Relaxed surfaces of TbReCo (Cmcm)

Miller indices refer to the conventional cell with roughly a = 5.5 Å, b = 9.1 Å, c = 8.2 Å. A slab's termination, or an adsorbate's site, needn't be the most stable one. Unless it was free, the lattice is the bulk crystal's, which may come from another functional.

A (110) slab (12 Co, 12 Re and 12 Tb atoms, net moment 0.8 μB), relaxed in r2SCAN:
36
Lattice="5.2562 0 0 0 8.3544 0 0 0 27.9236" pbc="T T F"
Tb 2.684 4.496 7.616
Tb 2.684 8.035 7.616
Co 0.026 6.266 7.879
Re 1.158 2.089 8.59
Co 3.857 2.089 8.654
Re 0.019 4.232 9.225
Re 0.019 8.3 9.225
Co 1.442 6.266 9.974
Re 3.933 6.266 10.011
Tb 2.699 0.525 10.84
Tb 2.699 3.652 10.84
Co 0.083 2.089 10.889
Tb 0.177 4.697 12.379
Co 2.847 6.266 12.364
Tb 0.177 7.835 12.379
Co 1.528 2.089 13.238
Re 4.177 2.089 13.202
Re 2.902 0 13.962
Re 2.902 4.177 13.962
Re 1.627 6.266 14.722
Co 4.275 6.266 14.686
Tb 0.37 0.52 15.545
Tb 0.37 3.657 15.545
Co 2.956 2.089 15.56
Co 0.464 6.266 17.034
Tb 3.104 4.702 17.083
Tb 3.104 7.829 17.083
Re 1.87 2.089 17.912
Co 4.362 2.089 17.949
Re 0.528 0.054 18.698
Re 0.528 4.123 18.698
Co 1.946 6.266 19.27
Re 4.645 6.266 19.333
Co 0.522 2.089 20.045
Tb 3.12 0.319 20.308
Tb 3.12 3.858 20.308

A (010) slab (12 Co, 12 Re and 12 Tb atoms), relaxed in r2SCAN:
36
Lattice="5.5231 0 0 0 8.3544 0 0 0 27.2973" pbc="T T F"
Tb 2.762 0.354 7.566
Tb 2.762 3.823 7.566
Re 0 2.089 7.901
Co 1.293 6.266 8.491
Co 4.23 6.266 8.491
Re 0 4.205 9.13
Re 0 8.327 9.13
Co 1.433 2.089 9.928
Co 4.09 2.089 9.928
Tb 2.762 4.681 10.64
Tb 2.762 7.85 10.64
Re 0 6.266 10.719
Tb 0 0.528 12.16
Re 2.762 2.089 12.157
Tb 0 3.649 12.16
Co 1.4 6.266 12.867
Co 4.123 6.266 12.867
Re 2.762 0 13.649
Re 2.762 4.177 13.649
Co 1.4 2.089 14.43
Co 4.123 2.089 14.43
Tb 0 4.706 15.138
Re 2.762 6.266 15.14
Tb 0 7.826 15.138
Re 0 2.089 16.578
Tb 2.762 0.504 16.657
Tb 2.762 3.673 16.657
Co 1.433 6.266 17.37
Co 4.091 6.266 17.37
Re 0 0.028 18.168
Re 0 4.149 18.168
Co 1.293 2.089 18.806
Co 4.23 2.089 18.806
Re 0 6.266 19.396
Tb 2.762 4.531 19.731
Tb 2.762 8 19.731

A (112) slab (16 Co, 16 Re and 16 Tb atoms, net moment 0.2 μB), relaxed in r2SCAN:
48
Lattice="5.2562 0 0 -0.5473 12.5752 0 0 0 27.6048" pbc="T T F"
Tb 2.586 0.785 7.759
Tb -0.129 7.919 8.294
Re 3.501 10.668 8.294
Co 0.9 10.66 8.351
Co 2.449 3.837 8.869
Re 2.393 6.371 9.268
Re 4.67 12.555 9.259
Tb -0.142 4.604 9.444
Co 2.416 8.878 9.621
Re 1.306 2.016 10.096
Co 3.888 1.942 10.186
Tb 2.133 11.765 10.653
Tb -0.365 9.863 10.869
Re 1.039 7.064 11.126
Co 3.794 7.129 11.111
Tb 2.596 4.344 11.547
Co 0.015 0.233 11.772
Re 0.016 2.781 12.189
Re 2.349 9.027 12.263
Co -0.043 5.337 12.689
Tb 2.704 1.294 12.913
Re 3.588 11.017 13.334
Co 0.956 10.989 13.354
Tb -0.187 8.213 13.688
Tb 2.541 6.401 13.917
Co 1.399 3.625 14.251
Re 4.023 3.596 14.271
Tb 0.198 0.744 14.692
Co 2.398 9.276 14.916
Re 0.005 5.586 15.342
Re 2.339 11.833 15.416
Co 2.887 1.805 15.833
Tb -0.241 10.27 16.058
Re 1.315 7.549 16.479
Co 3.817 7.485 16.494
Tb 2.72 4.75 16.736
Tb 0.221 2.848 16.951
Co 4.27 0.095 17.419
Re 1.596 0.022 17.509
Co -0.061 5.736 17.984
Tb 2.497 10.009 18.161
Re 2.941 2.058 18.346
Re -0.038 8.242 18.337
Co -0.094 10.776 18.736
Re 4.11 3.945 19.311
Co 1.454 3.954 19.254
Tb 2.484 6.694 19.311
Tb 0.316 1.253 19.845

A (111) slab (24 Co, 24 Re and 24 Tb atoms, net moment 0.5 μB), relaxed in r2SCAN:
72
Lattice="9.8704 0 0 -2.5077 10.209 0 0 0 27.6677" pbc="T T F"
Tb -0.573 2.605 8.123
Tb -1.635 7.757 8.138
Re 3.936 9.265 8.055
Co 2.356 3.436 8.306
Co 1.557 8.654 8.35
Tb 4.424 1.209 8.592
Tb 3.24 6.277 8.641
Co 5.616 8.258 9.401
Re 7.359 0.736 9.482
Co 6.819 3.272 9.481
Re 6.223 5.824 9.501
Re 8.566 5.141 9.804
Re 7.28 10.183 9.805
Re 1.12 4.399 10.007
Re -0.083 9.499 9.991
Co 1.724 1.797 10.057
Co 0.52 6.958 10.078
Tb 4.082 3.735 10.624
Tb 2.853 8.853 10.708
Co 5.988 1.514 11.438
Tb 8.953 2.436 11.389
Co 4.78 6.589 11.412
Tb 7.737 7.526 11.407
Re 3.518 0.855 11.735
Re 2.287 5.95 11.735
Co 1.027 0.211 12.098
Co -0.206 5.332 12.144
Tb 6.719 4.471 12.241
Tb 5.491 9.554 12.256
Tb 1.75 3.055 12.894
Tb 0.516 8.161 12.912
Co 4.007 4.946 13.438
Re 4.613 2.414 13.457
Re 3.378 7.502 13.477
Co 2.747 10.065 13.453
Re 7.075 1.735 13.818
Re 5.814 6.843 13.85
Re 9.511 1.077 14.191
Co 8.881 3.632 14.229
Re 8.276 6.164 14.211
Co 7.635 8.722 14.215
Tb 2.502 0.418 14.756
Tb 1.269 5.523 14.774
Tb 6.17 4.107 15.427
Tb 4.89 9.233 15.412
Co 3.225 3.246 15.523
Co 1.991 8.367 15.57
Re 0.731 2.629 15.933
Re -0.5 7.723 15.932
Co 6.901 7.065 16.229
Tb 5.152 1.053 16.261
Co 8.109 1.99 16.256
Tb 3.935 6.143 16.279
Tb -1.063 4.844 17.044
Tb -2.342 9.934 16.96
Co 2.498 1.62 17.59
Co 1.294 6.781 17.611
Re 1.899 4.179 17.661
Re 0.593 9.288 17.677
Re 4.323 3.437 17.863
Re 3.101 8.604 17.862
Re 6.665 2.754 18.166
Co 6.07 5.306 18.187
Re 5.53 7.842 18.185
Co 7.273 0.32 18.267
Tb -0.222 2.301 19.027
Tb -1.405 7.369 19.076
Co -1.047 10.133 19.317
Co 0.662 5.142 19.361
Tb 4.653 0.821 19.529
Tb 3.591 5.973 19.545
Re 6.445 9.522 19.613
